Relaxed structures: Fm-3m Co(111) on R-3m Y2C(0001)

9 cells of Co(111) on 4 of Y2C(0001), with [01-1] along [1-210]; the film is strained by −2.8% and −2.8% in the plane and +3.1% along its normal. The learned potential PET-MAD placed the film on the substrate, for up to three pairs of terminations. DFT then relaxed up to 6 Å on each side of the interface, with the rest of the substrate held and the rest of the film rigid, and the same atoms of each slab alone.

The interface (C8Co54Y16), relaxed in r2SCAN+rVV10:
78
Lattice="7.2204 0 0 -3.6102 6.253 0 0 0 35.84" pbc="T T F"
Y 0.017 2.097 7.049
Y 3.627 2.097 7.049
Y -1.788 5.223 7.049
Y 1.822 5.223 7.049
C 1.82 1.056 8.343
C 5.43 1.056 8.343
C 0.014 4.183 8.343
C 3.625 4.183 8.343
Y 0.02 0.013 9.728
Y 3.63 0.013 9.728
Y -1.785 3.139 9.728
Y 1.825 3.139 9.728
Y 1.796 1.028 13.153
Y 5.415 1.027 13.153
Y -0.004 4.149 13.153
Y 3.605 4.153 13.155
C 1.797 3.107 14.436
C 5.413 3.107 14.437
C -0.005 6.237 14.428
C 3.605 6.24 14.438
Y 3.605 2.074 15.839
Y -1.812 5.191 15.838
Y 1.804 5.189 15.839
Y -0.004 2.068 15.857
Co 2.33 1.985 18.42
Co 4.778 1.985 18.435
Co -1.254 4.049 18.42
Co 1.14 4.05 18.414
Co 3.556 4.072 18.353
Co -2.478 6.17 18.433
Co -0.055 6.157 18.368
Co 2.362 6.172 18.442
Co -0.058 1.985 18.564
Co -0.061 0.592 20.529
Co 2.348 0.599 20.477
Co 4.747 0.598 20.483
Co -1.272 2.689 20.524
Co 1.149 2.689 20.521
Co 3.547 2.686 20.469
Co -2.47 4.768 20.469
Co -0.062 4.772 20.474
Co 2.345 4.767 20.471
Co 1.14 1.297 22.534
Co 3.544 1.299 22.517
Co 5.948 1.297 22.535
Co -0.066 3.385 22.532
Co 2.343 3.384 22.53
Co 4.744 3.384 22.529
Co -1.27 5.466 22.514
Co 1.137 5.466 22.516
Co 3.544 5.462 22.53
Co -0.072 1.996 24.581
Co 2.335 1.996 24.581
Co 4.742 1.996 24.581
Co -1.275 4.08 24.581
Co 1.131 4.08 24.581
Co 3.538 4.08 24.581
Co -2.479 6.165 24.581
Co -0.072 6.165 24.581
Co 2.335 6.165 24.581
Co -0.072 0.606 26.665
Co 2.335 0.606 26.665
Co 4.742 0.606 26.665
Co -1.275 2.691 26.665
Co 1.131 2.691 26.665
Co 3.538 2.691 26.665
Co -2.479 4.775 26.665
Co -0.072 4.775 26.665
Co 2.335 4.775 26.665
Co 1.131 1.301 28.75
Co 3.538 1.301 28.75
Co 5.945 1.301 28.75
Co -0.072 3.385 28.75
Co 2.335 3.385 28.75
Co 4.742 3.385 28.75
Co -1.275 5.47 28.75
Co 1.131 5.47 28.75
Co 3.538 5.47 28.75

The strained slab of Fm-3m Co(111) alone (Co54), relaxed in r2SCAN+rVV10:
54
Lattice="7.2204 0 0 -3.6102 6.253 0 0 0 24" pbc="T T F"
Co -0.059 1.989 6.934
Co 2.348 1.989 6.934
Co 4.755 1.989 6.934
Co -1.262 4.073 6.934
Co 1.144 4.073 6.934
Co 3.551 4.073 6.934
Co -2.466 6.157 6.934
Co -0.059 6.157 6.934
Co 2.348 6.157 6.934
Co -0.06 0.599 8.926
Co 2.347 0.599 8.926
Co 4.754 0.599 8.926
Co -1.263 2.684 8.926
Co 1.144 2.684 8.926
Co 3.55 2.684 8.926
Co -2.467 4.768 8.926
Co -0.06 4.768 8.926
Co 2.347 4.768 8.926
Co 1.145 1.294 10.995
Co 3.552 1.294 10.995
Co 5.959 1.294 10.995
Co -0.058 3.378 10.995
Co 2.348 3.378 10.995
Co 4.755 3.378 10.995
Co -1.262 5.462 10.995
Co 1.145 5.462 10.995
Co 3.552 5.462 10.995
Co -0.063 1.991 13.042
Co 2.344 1.991 13.042
Co 4.751 1.991 13.042
Co -1.266 4.075 13.042
Co 1.141 4.075 13.042
Co 3.547 4.075 13.042
Co -2.47 6.16 13.042
Co -0.063 6.16 13.042
Co 2.344 6.16 13.042
Co -0.063 0.601 15.127
Co 2.344 0.601 15.127
Co 4.751 0.601 15.127
Co -1.266 2.686 15.127
Co 1.141 2.686 15.127
Co 3.547 2.686 15.127
Co -2.47 4.77 15.127
Co -0.063 4.77 15.127
Co 2.344 4.77 15.127
Co 1.141 1.296 17.212
Co 3.547 1.296 17.212
Co 5.954 1.296 17.212
Co -0.063 3.38 17.212
Co 2.344 3.38 17.212
Co 4.751 3.38 17.212
Co -1.266 5.465 17.212
Co 1.141 5.465 17.212
Co 3.547 5.465 17.212
